Relaxed surfaces of Na4Ag2Mg3Li3Te8 (P3m1)

Miller indices refer to the conventional cell with roughly a = 9.2 Å, c = 7.7 Å. A slab's termination, or an adsorbate's site, needn't be the most stable one. Unless it was free, the lattice is the bulk crystal's, which may come from another functional.

A (02-21) slab (6 Ag, 9 Li, 9 Mg, 12 Na and 24 Te atoms), relaxed in r2SCAN with the first 20 atoms held:
60
Lattice="9.1103 0 0 -4.5551 17.4403 0 0 0 23.9922" pbc="T T F"
Ag 0 6.853 10.948
Li 4.555 7.07 10.928
Li -2.378 15.711 11.083
Li 2.378 15.711 11.083
Te 4.555 14.21 11.731
Te 0 14.367 11.739
Te 2.333 5.604 11.825
Te 6.778 5.604 11.825
Na 4.555 3.25 12.069
Na 0 3.318 12.147
Na -2.311 12.064 12.095
Na 2.311 12.064 12.095
Te 2.278 0.864 12.333
Te 6.832 0.864 12.333
Te 4.555 9.584 12.334
Te 0 9.632 12.358
Ag 4.555 16.697 12.993
Mg 0 16.833 13.048
Mg 2.288 8.105 13.064
Mg 6.822 8.105 13.064
Li 4.555 0.24 7.488
Li 2.354 8.896 7.697
Li 6.756 8.896 7.697
Ag 0 0.089 8.165
Te 4.555 7.392 8.17
Te 0 7.507 8.194
Te -2.177 16.18 8.271
Te 2.177 16.18 8.271
Na 0 13.757 8.64
Na 4.555 13.84 8.635
Te 4.555 2.731 8.708
Na 2.285 5.186 8.672
Na 6.825 5.186 8.672
Te -2.267 11.422 8.811
Te 2.267 11.422 8.811
Te 0 2.778 8.864
Ag 4.555 9.878 9.464
Mg 2.325 1.285 9.565
Mg 6.785 1.285 9.565
Mg 0 9.961 9.566
Ag 0 13.162 14.191
Li 4.555 13.643 14.369
Li 2.2 4.961 14.503
Li 6.911 4.961 14.503
Te 0 3.631 15.376
Te 4.555 3.754 15.38
Na 2.235 1.552 15.485
Na 6.875 1.552 15.485
Na 4.555 10.173 15.519
Te -2.317 12.398 15.507
Te 2.317 12.398 15.507
Na 0 10.181 15.646
Ag 0 6.275 15.849
Te 2.28 7.845 15.879
Te 6.83 7.845 15.879
Mg -2.213 15.044 15.918
Mg 2.213 15.044 15.918
Te 4.555 16.462 15.908
Te 0 16.668 15.919
Mg 4.555 6.346 16.035

A (01-11) slab (4 Ag, 6 Li, 6 Mg, 8 Na and 16 Te atoms), relaxed in r2SCAN with the first 10 atoms held:
40
Lattice="9.1103 0 0 -4.5551 11.0782 0 0 0 25.8164" pbc="T T F"
Te -2.277 8.481 12.361
Te 2.277 8.481 12.361
Ag 4.555 6.747 12.475
Mg 0 6.858 12.571
Ag 0 3.521 12.949
Na 0 10.827 12.868
Li 4.555 3.733 12.999
Na 4.555 10.866 12.963
Te 2.333 2.058 13.383
Te 6.778 2.058 13.383
Na 4.555 5.999 7.619
Li 0 9.525 7.569
Te -2.171 7.888 7.798
Te 2.171 7.888 7.798
Ag 4.555 9.219 8.153
Te 4.555 0.371 9.542
Te 0 0.403 9.737
Mg -2.239 9.81 9.888
Mg 2.239 9.81 9.888
Li -2.335 6.504 10.246
Li 2.335 6.504 10.246
Na 2.274 2.639 10.276
Na 6.836 2.639 10.276
Te 4.555 4.815 10.438
Te 0 4.943 10.532
Te 4.555 5.644 15.159
Te 0 5.711 15.175
Mg 2.237 3.996 15.402
Mg 6.873 3.996 15.402
Na -2.28 8.08 15.495
Na 2.28 8.08 15.495
Li 2.188 0.575 15.745
Li 6.922 0.575 15.745
Te 0 10.21 16.132
Te 4.555 10.075 16.165
Ag 0 1.36 17.447
Mg 4.555 1.373 17.596
Te 2.277 2.836 17.969
Te 6.834 2.836 17.969
Na 4.555 4.914 18.161

A (0001) slab (4 Ag, 6 Li, 6 Mg, 8 Na and 16 Te atoms), relaxed in r2SCAN with the first 20 atoms held:
40
Lattice="9.1103 0 0 -4.5551 7.8897 0 0 0 30.2783" pbc="T T F"
Ag 4.555 2.63 11.948
Mg 0 2.618 12.094
Mg -2.288 6.581 12.094
Mg 2.288 6.581 12.094
Te 2.277 1.315 13.083
Te 6.833 1.315 13.083
Te 0 5.26 13.137
Te 4.555 5.261 13.083
Na 0 0 15.091
Na 4.555 0.038 15.187
Na 2.311 3.926 15.187
Na 6.799 3.926 15.187
Te 4.555 2.63 16.936
Te 0 2.566 17.08
Te -2.333 6.607 17.08
Te 2.333 6.607 17.08
Ag 0 5.26 17.797
Li 2.378 1.373 17.982
Li 6.732 1.373 17.982
Li 4.555 5.144 17.982
Na -2.188 3.996 8.026
Na 2.188 3.996 8.026
Na 0 7.786 8.026
Te 4.555 2.63 9.077
Te 0 2.491 9.302
Te -2.398 6.644 9.302
Te 2.398 6.644 9.302
Ag 0 5.26 10.148
Li 2.36 1.362 10.213
Li 6.75 1.362 10.213
Li 4.555 5.165 10.213
Ag 4.555 2.63 19.754
Mg 0 2.672 19.888
Mg -2.241 6.554 19.888
Mg 2.241 6.554 19.888
Te 2.284 1.319 20.835
Te 6.826 1.319 20.835
Te 4.555 5.252 20.835
Te 0 5.26 20.867
Na 0 0 22.442

A (10-10) slab (4 Ag, 6 Li, 6 Mg, 8 Na and 16 Te atoms), relaxed in r2SCAN with the first 18 atoms held:
40
Lattice="7.7768 0 0 0 9.1103 0 0 0 30.5994" pbc="T T F"
Te 1.858 2.333 12.619
Mg 4.649 2.288 12.645
Te 1.858 6.778 12.619
Mg 4.649 6.822 12.645
Ag 2.575 0 13.966
Te 5.691 0 13.966
Te 5.638 4.555 13.965
Li 2.76 4.555 14.082
Na 7.742 2.311 15.3
Na 7.742 6.799 15.3
Mg 4.649 0 16.607
Te 1.714 4.555 16.595
Ag 4.503 4.555 16.595
Te 1.858 0 16.659
Te 5.638 2.277 17.911
Li 2.76 2.378 17.852
Li 2.76 6.732 17.852
Te 5.638 6.833 17.911
Na 7.766 6.794 7.685
Te 1.635 0.025 8.474
Te 1.782 4.541 8.587
Ag 4.184 0.041 9.3
Mg 4.349 4.502 9.301
Li 2.354 2.187 9.897
Li 2.505 6.928 9.908
Te 5.669 2.244 10.025
Te 5.609 6.847 9.974
Na 0.046 0.013 11.25
Na 7.752 4.531 11.265
Na 7.739 4.607 19.284
Na 7.617 9.069 19.298
Te 1.882 2.173 20.586
Mg 4.756 2.249 20.565
Te 1.928 6.931 20.559
Mg 4.792 6.885 20.576
Ag 3.062 4.555 21.262
Li 2.934 9.083 21.849
Te 5.747 4.573 21.88
Te 5.643 0.027 21.984
Na 7.528 2.297 22.766
